Relaxed structures: Mg2LaAs2

The outermost plane of As on both faces of a (10-11) film of Mg2LaAs2 was replaced by P, Sb or Bi. The film has 15 atoms in its cell. They relaxed, at the in-plane lattice that an earlier step gave it.

A (10-11) film of Mg2LaAs2, about 10 Å thick (on the ordered crystal's own axes), relaxed in PBEsol (our DFT code):
15
Lattice="4.3573 0 0 -2.1786 8.0977 0 0 0 22.4184" pbc="T T F"
As 0 7.078 6.592
Mg 0 4.645 7.612
La 2.179 1.58 7.886
Mg 2.179 6.884 7.903
As 2.179 4.411 9.234
As 0 0.722 9.857
Mg 2.179 6.371 11.01
La 0 3.51 11.209
Mg 2.179 0.649 11.409
As 0 6.297 12.561
As 2.179 2.608 13.184
Mg 2.179 0.135 14.515
La 2.179 5.439 14.533
Mg 0 2.374 14.806
As 2.179 8.039 15.826

A (10-11) film of Mg2LaAs2, about 10 Å thick (on the ordered crystal's own axes), relaxed in r2SCAN (VASP):
15
Lattice="4.3573 0 0 -2.1786 8.0977 0 0 0 22.4184" pbc="T T F"
As 0 7.053 6.576
Mg 0 4.616 7.563
La 2.179 1.597 7.774
Mg 2.179 6.871 7.881
As 2.179 4.448 9.238
As 0 0.71 9.847
Mg 2.179 6.397 11.024
La 0 3.51 11.209
Mg 2.179 0.622 11.395
As 0 6.309 12.571
As 2.179 2.571 13.18
Mg 2.179 0.148 14.537
La 2.179 5.422 14.645
Mg 0 2.403 14.855
As 2.179 8.064 15.842

A (10-11) film of Mg2LaAs2, about 10 Å thick (on the ordered crystal's own axes), with P for the outermost As, relaxed in PBEsol (our DFT code):
15
Lattice="4.3573 0 0 -2.1786 8.0977 0 0 0 22.2342" pbc="T T F"
P 0 7.086 6.675
Mg 0 4.674 7.53
La 2.179 1.555 7.789
Mg 2.179 6.886 7.817
As 2.179 4.41 9.137
As 0 0.726 9.773
Mg 2.179 6.371 10.914
La 0 3.51 11.117
Mg 2.179 0.648 11.32
As 0 6.293 12.462
As 2.179 2.61 13.097
Mg 2.179 0.133 14.418
La 2.179 5.464 14.445
Mg 0 2.346 14.704
P 2.179 8.031 15.56

A (10-11) film of Mg2LaAs2, about 10 Å thick (on the ordered crystal's own axes), with P for the outermost As, relaxed in r2SCAN (VASP):
15
Lattice="4.3573 0 0 -2.1786 8.0977 0 0 0 22.2342" pbc="T T F"
P 0 7.063 6.651
Mg 0 4.649 7.478
La 2.179 1.572 7.678
Mg 2.179 6.876 7.794
As 2.179 4.446 9.141
As 0 0.715 9.761
Mg 2.179 6.398 10.928
La 0 3.51 11.117
Mg 2.179 0.622 11.307
As 0 6.305 12.473
As 2.179 2.573 13.093
Mg 2.179 0.143 14.44
La 2.179 5.447 14.556
Mg 0 2.37 14.756
P 2.179 8.054 15.584

A (10-11) film of Mg2LaAs2, about 10 Å thick (on the ordered crystal's own axes), with Sb for the outermost As, relaxed in PBEsol (our DFT code):
15
Lattice="4.3573 0 0 -2.1786 8.0977 0 0 0 22.2342" pbc="T T F"
Sb 0 7.067 6.122
Mg 0 4.619 7.529
La 2.179 1.62 7.827
Mg 2.179 6.894 7.792
As 2.179 4.428 9.146
As 0 0.711 9.752
Mg 2.179 6.37 10.921
La 0 3.51 11.117
Mg 2.179 0.649 11.313
As 0 6.308 12.482
As 2.179 2.591 13.088
Mg 2.179 0.125 14.443
La 2.179 5.399 14.408
Mg 0 2.4 14.705
Sb 2.179 8.05 16.112

A (10-11) film of Mg2LaAs2, about 10 Å thick (on the ordered crystal's own axes), with Sb for the outermost As, relaxed in r2SCAN (VASP):
15
Lattice="4.3573 0 0 -2.1786 8.0977 0 0 0 22.2342" pbc="T T F"
Sb 0 7.031 6.098
Mg 0 4.577 7.49
La 2.179 1.649 7.691
Mg 2.179 6.88 7.774
As 2.179 4.467 9.16
As 0 0.703 9.737
Mg 2.179 6.402 10.944
La 0 3.51 11.117
Mg 2.179 0.617 11.29
As 0 6.317 12.497
As 2.179 2.552 13.074
Mg 2.179 0.139 14.46
La 2.179 5.371 14.543
Mg 0 2.442 14.744
Sb 2.179 8.086 16.136

A (10-11) film of Mg2LaAs2, about 10 Å thick (on the ordered crystal's own axes), with Bi for the outermost As, relaxed in PBEsol (our DFT code):
15
Lattice="4.3573 0 0 -2.1786 8.0977 0 0 0 22.2342" pbc="T T F"
Bi 0 7.045 5.919
Mg 0 4.56 7.504
La 2.179 1.661 7.84
Mg 2.179 6.874 7.8
As 2.179 4.454 9.145
As 0 0.701 9.737
Mg 2.179 6.37 10.936
La 0 3.51 11.117
Mg 2.179 0.649 11.298
As 0 6.318 12.497
As 2.179 2.566 13.089
Mg 2.179 0.145 14.435
La 2.179 5.358 14.395
Mg 0 2.459 14.73
Bi 2.179 8.072 16.315

A (10-11) film of Mg2LaAs2, about 10 Å thick (on the ordered crystal's own axes), with Bi for the outermost As, relaxed in r2SCAN (VASP):
15
Lattice="4.3573 0 0 -2.1786 8.0977 0 0 0 22.2342" pbc="T T F"
Bi 0 6.997 5.899
Mg 0 4.505 7.468
La 2.179 1.694 7.688
Mg 2.179 6.857 7.789
As 2.179 4.49 9.171
As 0 0.694 9.72
Mg 2.179 6.407 10.962
La 0 3.51 11.117
Mg 2.179 0.612 11.272
As 0 6.325 12.514
As 2.179 2.529 13.063
Mg 2.179 0.162 14.445
La 2.179 5.325 14.546
Mg 0 2.514 14.766
Bi 0 0.022 16.335
